Relaxed structures from a DFT study of the reaction PH3(g) + Cl* → PH2* + HCl(g) (exchange with a surface group; the two bonds swap partners) at a surface Si atom that is rebonded to a step on Cl-covered Si(001)-2×1 with rebonded SB steps

They can include metastable forms and reference structures, such as a clean host or a free molecule. Learned potentials proposed many of the starting structures, and made any amorphous part.

A slab (Cl28H67PSi204), relaxed in r2SCAN+rVV10 with the first 128 atoms held:
300
Lattice="15.3748 0 0 0 30.7495 0 0 0 25" pbc="T T F"
H 1.922 0.789 6
H 5.766 0.789 6
H 9.609 0.789 6
H 13.453 0.789 6
H 1.922 3.055 6
H 5.766 3.055 6
H 9.609 3.055 6
H 13.453 3.055 6
H 1.922 4.633 6
H 5.766 4.633 6
H 9.609 4.633 6
H 13.453 4.633 6
H 1.922 6.899 6
H 5.766 6.899 6
H 9.609 6.899 6
H 13.453 6.899 6
H 1.922 8.476 6
H 5.766 8.476 6
H 9.609 8.476 6
H 13.453 8.476 6
H 1.922 10.742 6
H 5.766 10.742 6
H 9.609 10.742 6
H 13.453 10.742 6
H 1.922 12.32 6
H 5.766 12.32 6
H 9.609 12.32 6
H 13.453 12.32 6
H 1.922 14.586 6
H 5.766 14.586 6
H 9.609 14.586 6
H 13.453 14.586 6
H 1.922 16.164 6
H 5.766 16.164 6
H 9.609 16.164 6
H 13.453 16.164 6
H 1.922 18.43 6
H 5.766 18.43 6
H 9.609 18.43 6
H 13.453 18.43 6
H 1.922 20.007 6
H 5.766 20.007 6
H 9.609 20.007 6
H 13.453 20.007 6
H 1.922 22.273 6
H 5.766 22.273 6
H 9.609 22.273 6
H 13.453 22.273 6
H 1.922 23.851 6
H 5.766 23.851 6
H 9.609 23.851 6
H 13.453 23.851 6
H 1.922 26.117 6
H 5.766 26.117 6
H 9.609 26.117 6
H 13.453 26.117 6
H 1.922 27.695 6
H 5.766 27.695 6
H 9.609 27.695 6
H 13.453 27.695 6
H 1.922 29.961 6
H 5.766 29.961 6
H 9.609 29.961 6
H 13.453 29.961 6
Si 1.922 1.922 6.968
Si 5.766 1.922 6.968
Si 9.609 1.922 6.968
Si 13.453 1.922 6.968
Si 1.922 5.766 6.968
Si 5.766 5.766 6.968
Si 9.609 5.766 6.968
Si 13.453 5.766 6.968
Si 1.922 9.609 6.968
Si 5.766 9.609 6.968
Si 9.609 9.609 6.968
Si 13.453 9.609 6.968
Si 1.922 13.453 6.968
Si 5.766 13.453 6.968
Si 9.609 13.453 6.968
Si 13.453 13.453 6.968
Si 1.922 17.297 6.968
Si 5.766 17.297 6.968
Si 9.609 17.297 6.968
Si 13.453 17.297 6.968
Si 1.922 21.14 6.968
Si 5.766 21.14 6.968
Si 9.609 21.14 6.968
Si 13.453 21.14 6.968
Si 1.922 24.984 6.968
Si 5.766 24.984 6.968
Si 9.609 24.984 6.968
Si 13.453 24.984 6.968
Si 1.922 28.828 6.968
Si 5.766 28.828 6.968
Si 9.609 28.828 6.968
Si 13.453 28.828 6.968
Si 0 1.922 8.327
Si 3.844 1.922 8.327
Si 7.687 1.922 8.327
Si 11.531 1.922 8.327
Si 0 5.766 8.327
Si 3.844 5.766 8.327
Si 7.687 5.766 8.327
Si 11.531 5.766 8.327
Si 0 9.609 8.327
Si 3.844 9.609 8.327
Si 7.687 9.609 8.327
Si 11.531 9.609 8.327
Si 0 13.453 8.327
Si 3.844 13.453 8.327
Si 7.687 13.453 8.327
Si 11.531 13.453 8.327
Si 0 17.297 8.327
Si 3.844 17.297 8.327
Si 7.687 17.297 8.327
Si 11.531 17.297 8.327
Si 0 21.14 8.327
Si 3.844 21.14 8.327
Si 7.687 21.14 8.327
Si 11.531 21.14 8.327
Si 0 24.984 8.327
Si 3.844 24.984 8.327
Si 7.687 24.984 8.327
Si 11.531 24.984 8.327
Si 0 28.828 8.327
Si 3.844 28.828 8.327
Si 7.687 28.828 8.327
Si 11.531 28.828 8.327
Si 0 3.844 9.632
Si 3.844 3.844 9.632
Si 7.687 3.844 9.632
Si 11.531 3.844 9.632
Si 3.863 11.529 9.621
Si 7.669 11.529 9.621
Si 11.547 11.53 9.618
Si 15.361 11.53 9.618
Si 3.86 26.909 9.619
Si 7.671 26.909 9.619
Si 11.547 26.909 9.619
Si 15.358 26.909 9.619
Si 3.87 15.379 9.673
Si 7.66 15.379 9.674
Si 11.552 15.38 9.671
Si 15.354 15.379 9.672
Si 3.876 19.219 9.707
Si 7.655 19.219 9.707
Si 11.563 19.219 9.706
Si 15.341 19.22 9.705
Si 3.868 23.056 9.669
Si 7.663 23.056 9.669
Si 11.555 23.056 9.669
Si 15.35 23.056 9.669
Si 3.846 7.718 9.787
Si 7.686 7.718 9.787
Si 11.534 7.718 9.787
Si 15.372 7.717 9.786
Si 3.846 30.717 9.789
Si 7.686 30.717 9.789
Si 11.533 30.718 9.789
Si 15.373 30.717 9.789
Si 1.924 11.526 10.884
Si 9.609 11.523 10.884
Si 1.922 26.922 10.885
Si 9.609 26.922 10.885
Si 1.922 3.843 10.953
Si 5.766 3.843 10.954
Si 9.609 3.843 10.953
Si 13.453 3.843 10.954
Si 5.766 11.591 10.967
Si 13.454 11.587 10.954
Si 1.926 15.383 10.961
Si 9.606 15.384 10.959
Si 1.92 19.222 10.997
Si 9.61 19.22 11
Si 1.921 23.049 10.953
Si 9.609 23.048 10.953
Si 5.765 26.85 10.957
Si 13.453 26.85 10.957
Si 5.764 15.414 11.085
Si 13.453 15.43 11.068
Si 5.765 23.007 11.071
Si 13.453 23.009 11.071
Si 1.92 7.763 11.219
Si 5.766 7.78 11.232
Si 9.611 7.765 11.221
Si 13.453 7.783 11.233
Si 5.766 19.217 11.165
Si 13.452 19.222 11.164
Si 1.921 30.67 11.224
Si 5.766 30.652 11.233
Si 9.609 30.67 11.224
Si 13.453 30.653 11.234
Si 1.941 13.416 12.208
Si 9.596 13.416 12.203
Si 1.921 25.02 12.186
Si 9.609 25.019 12.186
Si 13.454 13.475 12.336
Si 1.917 17.28 12.3
Si 9.611 17.278 12.304
Si 1.921 21.162 12.306
Si 9.609 21.161 12.307
Si 5.765 24.962 12.341
Si 13.453 24.963 12.342
Si 1.921 1.99 12.423
Si 5.766 1.984 12.421
Si 9.609 1.99 12.424
Si 13.453 1.985 12.423
Si 1.922 5.696 12.425
Si 5.765 5.7 12.424
Si 9.609 5.696 12.425
Si 13.453 5.702 12.422
Si 5.763 13.463 12.379
Si 1.914 9.843 12.504
Si 9.615 9.845 12.51
Si 5.769 9.867 12.542
Si 13.454 9.874 12.544
Si 5.767 17.273 12.543
Si 13.452 17.278 12.541
Si 5.765 21.161 12.546
Si 13.452 21.163 12.546
Si 1.922 28.592 12.523
Si 5.765 28.563 12.547
Si 9.609 28.591 12.524
Si 13.453 28.563 12.547
Si -0.001 2.63 13.632
Si 3.845 2.626 13.63
Si 7.686 2.628 13.631
Si 11.532 2.631 13.632
Si 3.845 5.052 13.633
Si 7.686 5.054 13.632
Si 11.532 5.057 13.632
Si 15.373 5.057 13.632
Si 0.051 13.132 13.578
Si 3.797 13.112 13.642
Si 7.736 13.117 13.626
Si 11.482 13.13 13.577
Si 0.052 25.306 13.583
Si 3.792 25.306 13.582
Si 7.739 25.305 13.582
Si 11.479 25.306 13.583
Si 0.02 10.629 13.73
Si 3.816 10.589 13.723
Si 7.716 10.602 13.732
Si 11.513 10.627 13.73
Si 0.019 27.81 13.735
Si 3.824 27.809 13.735
Si 7.706 27.809 13.735
Si 11.512 27.809 13.735
Si 0.101 17.186 13.795
Si 3.735 17.19 13.786
Si 7.794 17.183 13.795
Si 11.429 17.184 13.795
Si 0.104 21.258 13.8
Si 3.738 21.258 13.798
Si 7.792 21.257 13.799
Si 11.426 21.258 13.8
Si 0.689 15.071 14.896
Si 3.126 15.093 14.901
Si 8.407 15.081 14.908
Si 10.845 15.068 14.895
Si 0.702 23.372 14.903
Si 3.142 23.372 14.902
Si 8.388 23.371 14.903
Si 10.829 23.372 14.904
Si 0.705 19.22 14.976
Si 3.137 19.222 14.974
Si 8.393 19.22 14.976
Si 10.826 19.219 14.976
Cl 0 1.915 15.566
Cl 3.844 1.908 15.562
Cl 7.687 1.911 15.564
Cl 11.531 1.914 15.564
Cl 0 5.774 15.565
Cl 3.844 5.751 15.572
Cl 7.687 5.761 15.569
Cl 11.531 5.773 15.564
Cl 3.768 9.725 15.604
Cl 7.776 9.792 15.633
Cl 0.019 9.939 15.676
Cl 11.522 9.935 15.675
Cl 0.018 28.502 15.679
Cl 3.826 28.501 15.679
Cl 7.705 28.501 15.68
Cl 11.513 28.502 15.679
Cl 11.514 15.094 16.847
Cl 0.029 15.093 16.851
Cl 7.811 15.208 16.881
Cl 3.738 15.273 16.869
Cl 0.035 19.217 16.926
Cl 3.811 19.23 16.923
Cl 7.721 19.225 16.925
Cl 11.496 19.217 16.926
Cl 0.043 23.346 16.857
Cl 3.802 23.346 16.856
Cl 7.729 23.346 16.857
Cl 11.487 23.346 16.858
P 5.418 12.327 16.959
H 4.104 12.236 17.478
H 5.862 11.129 17.566
H 5.89 13.174 17.989

A slab (Cl28H67PSi204), relaxed in r2SCAN+rVV10 with the first 128 atoms held:
300
Lattice="15.3748 0 0 0 30.7495 0 0 0 25" pbc="T T F"
H 1.922 0.789 6
H 5.766 0.789 6
H 9.609 0.789 6
H 13.453 0.789 6
H 1.922 3.055 6
H 5.766 3.055 6
H 9.609 3.055 6
H 13.453 3.055 6
H 1.922 4.633 6
H 5.766 4.633 6
H 9.609 4.633 6
H 13.453 4.633 6
H 1.922 6.899 6
H 5.766 6.899 6
H 9.609 6.899 6
H 13.453 6.899 6
H 1.922 8.476 6
H 5.766 8.476 6
H 9.609 8.476 6
H 13.453 8.476 6
H 1.922 10.742 6
H 5.766 10.742 6
H 9.609 10.742 6
H 13.453 10.742 6
H 1.922 12.32 6
H 5.766 12.32 6
H 9.609 12.32 6
H 13.453 12.32 6
H 1.922 14.586 6
H 5.766 14.586 6
H 9.609 14.586 6
H 13.453 14.586 6
H 1.922 16.164 6
H 5.766 16.164 6
H 9.609 16.164 6
H 13.453 16.164 6
H 1.922 18.43 6
H 5.766 18.43 6
H 9.609 18.43 6
H 13.453 18.43 6
H 1.922 20.007 6
H 5.766 20.007 6
H 9.609 20.007 6
H 13.453 20.007 6
H 1.922 22.273 6
H 5.766 22.273 6
H 9.609 22.273 6
H 13.453 22.273 6
H 1.922 23.851 6
H 5.766 23.851 6
H 9.609 23.851 6
H 13.453 23.851 6
H 1.922 26.117 6
H 5.766 26.117 6
H 9.609 26.117 6
H 13.453 26.117 6
H 1.922 27.695 6
H 5.766 27.695 6
H 9.609 27.695 6
H 13.453 27.695 6
H 1.922 29.961 6
H 5.766 29.961 6
H 9.609 29.961 6
H 13.453 29.961 6
Si 1.922 1.922 6.968
Si 5.766 1.922 6.968
Si 9.609 1.922 6.968
Si 13.453 1.922 6.968
Si 1.922 5.766 6.968
Si 5.766 5.766 6.968
Si 9.609 5.766 6.968
Si 13.453 5.766 6.968
Si 1.922 9.609 6.968
Si 5.766 9.609 6.968
Si 9.609 9.609 6.968
Si 13.453 9.609 6.968
Si 1.922 13.453 6.968
Si 5.766 13.453 6.968
Si 9.609 13.453 6.968
Si 13.453 13.453 6.968
Si 1.922 17.297 6.968
Si 5.766 17.297 6.968
Si 9.609 17.297 6.968
Si 13.453 17.297 6.968
Si 1.922 21.14 6.968
Si 5.766 21.14 6.968
Si 9.609 21.14 6.968
Si 13.453 21.14 6.968
Si 1.922 24.984 6.968
Si 5.766 24.984 6.968
Si 9.609 24.984 6.968
Si 13.453 24.984 6.968
Si 1.922 28.828 6.968
Si 5.766 28.828 6.968
Si 9.609 28.828 6.968
Si 13.453 28.828 6.968
Si 0 1.922 8.327
Si 3.844 1.922 8.327
Si 7.687 1.922 8.327
Si 11.531 1.922 8.327
Si 0 5.766 8.327
Si 3.844 5.766 8.327
Si 7.687 5.766 8.327
Si 11.531 5.766 8.327
Si 0 9.609 8.327
Si 3.844 9.609 8.327
Si 7.687 9.609 8.327
Si 11.531 9.609 8.327
Si 0 13.453 8.327
Si 3.844 13.453 8.327
Si 7.687 13.453 8.327
Si 11.531 13.453 8.327
Si 0 17.297 8.327
Si 3.844 17.297 8.327
Si 7.687 17.297 8.327
Si 11.531 17.297 8.327
Si 0 21.14 8.327
Si 3.844 21.14 8.327
Si 7.687 21.14 8.327
Si 11.531 21.14 8.327
Si 0 24.984 8.327
Si 3.844 24.984 8.327
Si 7.687 24.984 8.327
Si 11.531 24.984 8.327
Si 0 28.828 8.327
Si 3.844 28.828 8.327
Si 7.687 28.828 8.327
Si 11.531 28.828 8.327
Si 0 3.844 9.633
Si 3.844 3.844 9.633
Si 7.687 3.844 9.633
Si 11.531 3.844 9.633
Si 3.861 11.529 9.619
Si 7.67 11.529 9.619
Si 11.547 11.529 9.619
Si 15.359 11.53 9.619
Si 3.86 26.909 9.619
Si 7.671 26.909 9.619
Si 11.547 26.909 9.619
Si 15.359 26.909 9.619
Si 3.869 15.38 9.671
Si 7.661 15.38 9.672
Si 11.554 15.38 9.67
Si 15.352 15.38 9.671
Si 3.876 19.219 9.707
Si 7.655 19.219 9.708
Si 11.563 19.219 9.708
Si 15.341 19.219 9.707
Si 3.868 23.056 9.669
Si 7.663 23.056 9.669
Si 11.555 23.056 9.669
Si 15.35 23.056 9.669
Si 3.845 7.719 9.788
Si 7.686 7.718 9.788
Si 11.534 7.719 9.788
Si 15.372 7.718 9.788
Si 3.846 30.717 9.789
Si 7.686 30.717 9.789
Si 11.533 30.717 9.789
Si 15.373 30.717 9.789
Si 1.923 11.521 10.885
Si 9.609 11.519 10.884
Si 1.922 26.922 10.885
Si 9.609 26.921 10.885
Si 1.922 3.844 10.953
Si 5.766 3.843 10.954
Si 9.609 3.843 10.953
Si 13.453 3.844 10.954
Si 5.765 11.589 10.96
Si 13.453 11.587 10.957
Si 1.924 15.386 10.959
Si 9.608 15.387 10.957
Si 1.92 19.221 10.999
Si 9.609 19.219 11.002
Si 1.921 23.048 10.953
Si 9.609 23.048 10.954
Si 5.766 26.85 10.957
Si 13.453 26.85 10.957
Si 5.764 15.422 11.078
Si 13.453 15.43 11.071
Si 5.766 23.007 11.071
Si 13.453 23.008 11.071
Si 1.921 7.765 11.222
Si 5.766 7.781 11.231
Si 9.61 7.765 11.223
Si 13.453 7.784 11.234
Si 5.766 19.219 11.165
Si 13.452 19.22 11.166
Si 1.922 30.67 11.224
Si 5.766 30.652 11.234
Si 9.609 30.67 11.225
Si 13.453 30.653 11.234
Si 1.931 13.416 12.2
Si 9.604 13.417 12.194
Si 1.922 25.019 12.186
Si 9.609 25.019 12.186
Si 13.453 13.475 12.341
Si 1.919 17.28 12.303
Si 9.61 17.277 12.307
Si 1.921 21.162 12.307
Si 9.609 21.161 12.308
Si 5.765 24.962 12.341
Si 13.453 24.962 12.341
Si 1.921 1.991 12.424
Si 5.766 1.985 12.422
Si 9.609 1.991 12.424
Si 13.453 1.985 12.423
Si 1.922 5.696 12.425
Si 5.766 5.701 12.424
Si 9.609 5.696 12.425
Si 13.453 5.702 12.423
Si 5.763 13.469 12.358
Si 1.918 9.845 12.514
Si 9.613 9.845 12.518
Si 5.768 9.87 12.539
Si 13.454 9.874 12.546
Si 5.766 17.275 12.544
Si 13.452 17.276 12.545
Si 5.765 21.162 12.546
Si 13.453 21.163 12.547
Si 1.922 28.591 12.524
Si 5.765 28.563 12.547
Si 9.609 28.591 12.524
Si 13.453 28.563 12.547
Si -0.001 2.63 13.632
Si 3.845 2.629 13.631
Si 7.686 2.629 13.632
Si 11.533 2.63 13.632
Si -0.001 5.057 13.633
Si 3.845 5.055 13.633
Si 7.686 5.056 13.633
Si 11.533 5.057 13.632
Si 0.051 13.131 13.584
Si 3.794 13.12 13.615
Si 7.737 13.125 13.601
Si 11.48 13.131 13.583
Si 0.052 25.305 13.583
Si 3.792 25.305 13.582
Si 7.739 25.305 13.583
Si 11.479 25.305 13.583
Si 0.019 10.628 13.734
Si 3.823 10.6 13.729
Si 7.709 10.616 13.731
Si 11.513 10.628 13.734
Si 0.019 27.809 13.735
Si 3.824 27.808 13.735
Si 7.707 27.808 13.735
Si 11.512 27.808 13.735
Si 0.103 17.183 13.798
Si 3.737 17.186 13.791
Si 7.792 17.182 13.798
Si 11.427 17.182 13.799
Si 0.104 21.257 13.801
Si 3.739 21.257 13.799
Si 7.791 21.257 13.8
Si 11.426 21.257 13.801
Si 0.696 15.068 14.903
Si 3.136 15.084 14.906
Si 8.394 15.072 14.905
Si 10.834 15.067 14.903
Si 0.701 23.372 14.904
Si 3.142 23.371 14.904
Si 8.388 23.371 14.904
Si 10.829 23.371 14.904
Si 0.706 19.22 14.977
Si 3.138 19.22 14.975
Si 8.393 19.219 14.977
Si 10.825 19.219 14.977
Cl 0 1.914 15.565
Cl 3.844 1.911 15.563
Cl 7.687 1.913 15.565
Cl 11.531 1.915 15.565
Cl 0 5.773 15.565
Cl 3.844 5.762 15.569
Cl 7.687 5.768 15.567
Cl 11.531 5.771 15.566
Cl 3.809 9.803 15.634
Cl 0.018 9.934 15.677
Cl 7.723 9.874 15.657
Cl 11.514 9.936 15.678
Cl 0.018 28.5 15.68
Cl 3.826 28.499 15.68
Cl 7.705 28.499 15.68
Cl 11.513 28.5 15.68
H 5.704 12.448 16.552
Cl 0.03 15.098 16.854
Cl 7.753 15.14 16.864
Cl 11.49 15.093 16.857
Cl 3.778 15.217 16.863
Cl 0.035 19.219 16.927
Cl 3.811 19.225 16.924
Cl 7.72 19.22 16.926
Cl 11.497 19.219 16.927
Cl 0.044 23.346 16.858
Cl 3.801 23.346 16.858
Cl 7.73 23.346 16.858
Cl 11.488 23.346 16.858
P 5.168 12.149 17.836
H 6.048 11.052 18.025
H 6.034 13.064 18.488

A slab (Cl27H66PSi204), relaxed in r2SCAN+rVV10 with the first 128 atoms held:
298
Lattice="15.3748 0 0 0 30.7495 0 0 0 25" pbc="T T F"
H 1.922 0.789 6
H 5.766 0.789 6
H 9.609 0.789 6
H 13.453 0.789 6
H 1.922 3.055 6
H 5.766 3.055 6
H 9.609 3.055 6
H 13.453 3.055 6
H 1.922 4.633 6
H 5.766 4.633 6
H 9.609 4.633 6
H 13.453 4.633 6
H 1.922 6.899 6
H 5.766 6.899 6
H 9.609 6.899 6
H 13.453 6.899 6
H 1.922 8.476 6
H 5.766 8.476 6
H 9.609 8.476 6
H 13.453 8.476 6
H 1.922 10.742 6
H 5.766 10.742 6
H 9.609 10.742 6
H 13.453 10.742 6
H 1.922 12.32 6
H 5.766 12.32 6
H 9.609 12.32 6
H 13.453 12.32 6
H 1.922 14.586 6
H 5.766 14.586 6
H 9.609 14.586 6
H 13.453 14.586 6
H 1.922 16.164 6
H 5.766 16.164 6
H 9.609 16.164 6
H 13.453 16.164 6
H 1.922 18.43 6
H 5.766 18.43 6
H 9.609 18.43 6
H 13.453 18.43 6
H 1.922 20.007 6
H 5.766 20.007 6
H 9.609 20.007 6
H 13.453 20.007 6
H 1.922 22.273 6
H 5.766 22.273 6
H 9.609 22.273 6
H 13.453 22.273 6
H 1.922 23.851 6
H 5.766 23.851 6
H 9.609 23.851 6
H 13.453 23.851 6
H 1.922 26.117 6
H 5.766 26.117 6
H 9.609 26.117 6
H 13.453 26.117 6
H 1.922 27.695 6
H 5.766 27.695 6
H 9.609 27.695 6
H 13.453 27.695 6
H 1.922 29.961 6
H 5.766 29.961 6
H 9.609 29.961 6
H 13.453 29.961 6
Si 1.922 1.922 6.968
Si 5.766 1.922 6.968
Si 9.609 1.922 6.968
Si 13.453 1.922 6.968
Si 1.922 5.766 6.968
Si 5.766 5.766 6.968
Si 9.609 5.766 6.968
Si 13.453 5.766 6.968
Si 1.922 9.609 6.968
Si 5.766 9.609 6.968
Si 9.609 9.609 6.968
Si 13.453 9.609 6.968
Si 1.922 13.453 6.968
Si 5.766 13.453 6.968
Si 9.609 13.453 6.968
Si 13.453 13.453 6.968
Si 1.922 17.297 6.968
Si 5.766 17.297 6.968
Si 9.609 17.297 6.968
Si 13.453 17.297 6.968
Si 1.922 21.14 6.968
Si 5.766 21.14 6.968
Si 9.609 21.14 6.968
Si 13.453 21.14 6.968
Si 1.922 24.984 6.968
Si 5.766 24.984 6.968
Si 9.609 24.984 6.968
Si 13.453 24.984 6.968
Si 1.922 28.828 6.968
Si 5.766 28.828 6.968
Si 9.609 28.828 6.968
Si 13.453 28.828 6.968
Si 0 1.922 8.327
Si 3.844 1.922 8.327
Si 7.687 1.922 8.327
Si 11.531 1.922 8.327
Si 0 5.766 8.327
Si 3.844 5.766 8.327
Si 7.687 5.766 8.327
Si 11.531 5.766 8.327
Si 0 9.609 8.327
Si 3.844 9.609 8.327
Si 7.687 9.609 8.327
Si 11.531 9.609 8.327
Si 0 13.453 8.327
Si 3.844 13.453 8.327
Si 7.687 13.453 8.327
Si 11.531 13.453 8.327
Si 0 17.297 8.327
Si 3.844 17.297 8.327
Si 7.687 17.297 8.327
Si 11.531 17.297 8.327
Si 0 21.14 8.327
Si 3.844 21.14 8.327
Si 7.687 21.14 8.327
Si 11.531 21.14 8.327
Si 0 24.984 8.327
Si 3.844 24.984 8.327
Si 7.687 24.984 8.327
Si 11.531 24.984 8.327
Si 0 28.828 8.327
Si 3.844 28.828 8.327
Si 7.687 28.828 8.327
Si 11.531 28.828 8.327
Si 0 3.844 9.632
Si 3.844 3.844 9.632
Si 7.687 3.844 9.632
Si 11.531 3.844 9.632
Si 3.862 11.528 9.619
Si 7.671 11.528 9.62
Si 11.545 11.527 9.619
Si 15.358 11.528 9.617
Si 3.86 26.909 9.619
Si 7.671 26.909 9.619
Si 11.547 26.909 9.619
Si 15.359 26.909 9.619
Si 3.868 15.381 9.668
Si 7.663 15.381 9.669
Si 11.557 15.382 9.668
Si 15.35 15.381 9.669
Si 3.876 19.218 9.708
Si 7.655 19.218 9.708
Si 11.563 19.218 9.709
Si 15.342 19.218 9.709
Si 3.868 23.056 9.669
Si 7.663 23.056 9.669
Si 11.555 23.056 9.669
Si 15.35 23.056 9.669
Si 3.849 7.72 9.791
Si 7.685 7.72 9.791
Si 11.53 7.72 9.791
Si 15.373 7.719 9.788
Si 3.845 30.717 9.788
Si 7.686 30.717 9.789
Si 11.533 30.717 9.788
Si 15.373 30.717 9.789
Si 1.922 11.516 10.882
Si 9.608 11.512 10.887
Si 1.922 26.921 10.885
Si 9.609 26.921 10.885
Si 1.922 3.843 10.953
Si 5.766 3.844 10.954
Si 9.609 3.844 10.953
Si 13.453 3.843 10.954
Si 5.766 11.584 10.96
Si 13.453 11.588 10.954
Si 1.922 15.389 10.954
Si 9.611 15.391 10.951
Si 1.922 19.218 11.003
Si 9.609 19.218 11.003
Si 1.922 23.047 10.954
Si 9.609 23.047 10.954
Si 5.766 26.85 10.957
Si 13.453 26.85 10.957
Si 5.764 15.43 11.069
Si 13.453 15.429 11.071
Si 5.765 23.007 11.071
Si 13.453 23.007 11.071
Si 1.922 7.765 11.223
Si 5.769 7.788 11.241
Si 9.606 7.771 11.231
Si 13.453 7.782 11.232
Si 5.765 19.218 11.167
Si 13.453 19.218 11.168
Si 1.922 30.67 11.225
Si 5.765 30.652 11.233
Si 9.61 30.669 11.223
Si 13.453 30.652 11.235
Si 1.922 13.417 12.185
Si 9.613 13.419 12.18
Si 1.922 25.019 12.186
Si 9.609 25.019 12.186
Si 5.765 13.476 12.336
Si 13.453 13.474 12.341
Si 1.922 17.276 12.309
Si 9.609 17.275 12.308
Si 1.922 21.16 12.309
Si 9.609 21.161 12.309
Si 5.766 24.962 12.341
Si 13.453 24.962 12.341
Si 1.922 1.991 12.425
Si 5.764 1.984 12.42
Si 9.61 1.989 12.422
Si 13.453 1.985 12.423
Si 1.923 5.695 12.425
Si 5.767 5.701 12.426
Si 9.606 5.696 12.427
Si 13.453 5.701 12.422
Si 1.92 9.845 12.519
Si 9.589 9.852 12.536
Si 13.455 9.873 12.541
Si 5.766 17.274 12.546
Si 13.453 17.274 12.547
Si 5.765 21.162 12.547
Si 13.453 21.162 12.547
Si 1.922 28.591 12.524
Si 5.765 28.563 12.547
Si 9.609 28.591 12.524
Si 13.453 28.562 12.547
Si 5.785 9.881 12.559
Si -0.001 2.63 13.633
Si 3.846 2.628 13.633
Si 7.686 2.62 13.628
Si 11.532 2.63 13.632
Si 7.686 5.045 13.635
Si -0.001 5.057 13.631
Si 3.846 5.057 13.634
Si 11.532 5.056 13.631
Si 0.052 13.131 13.581
Si 3.793 13.13 13.581
Si 7.741 13.129 13.569
Si 11.479 13.13 13.581
Si 0.052 25.305 13.583
Si 3.792 25.305 13.583
Si 7.739 25.305 13.582
Si 11.479 25.305 13.583
Si 0.019 10.628 13.732
Si 3.826 10.625 13.724
Si 11.511 10.623 13.721
Si 0.019 27.808 13.735
Si 3.824 27.808 13.735
Si 7.706 27.808 13.735
Si 11.512 27.808 13.735
Si 7.707 10.635 13.793
Si 0.104 17.18 13.801
Si 3.74 17.179 13.801
Si 7.791 17.179 13.801
Si 11.426 17.179 13.801
Si 0.104 21.256 13.801
Si 3.739 21.256 13.801
Si 7.791 21.256 13.801
Si 11.427 21.256 13.802
Si 0.701 15.065 14.903
Si 3.142 15.064 14.902
Si 8.385 15.058 14.894
Si 10.825 15.064 14.902
Si 0.702 23.371 14.904
Si 3.142 23.371 14.904
Si 8.388 23.371 14.904
Si 10.829 23.371 14.905
Si 0.706 19.218 14.978
Si 3.138 19.217 14.978
Si 8.392 19.217 14.977
Si 10.825 19.217 14.978
Cl 0 1.917 15.566
Cl 3.846 1.907 15.564
Cl 7.687 1.895 15.557
Cl 11.53 1.916 15.565
Cl 7.685 5.737 15.575
Cl 0.001 5.774 15.564
Cl 3.846 5.773 15.568
Cl 11.531 5.774 15.564
Cl 0.016 9.935 15.677
Cl 3.809 9.921 15.672
Cl 11.528 9.909 15.666
Cl 0.018 28.5 15.68
Cl 3.827 28.5 15.68
Cl 7.704 28.499 15.68
Cl 11.513 28.499 15.68
P 7.686 9.803 15.902
H 6.651 10.681 16.321
H 8.723 10.666 16.347
Cl 0.043 15.089 16.858
Cl 3.801 15.085 16.857
Cl 7.726 15.067 16.851
Cl 11.478 15.085 16.859
Cl 0.035 19.217 16.928
Cl 3.808 19.218 16.928
Cl 7.721 19.216 16.928
Cl 11.495 19.218 16.928
Cl 0.043 23.346 16.858
Cl 3.801 23.346 16.858
Cl 7.73 23.347 16.859
Cl 11.487 23.347 16.859
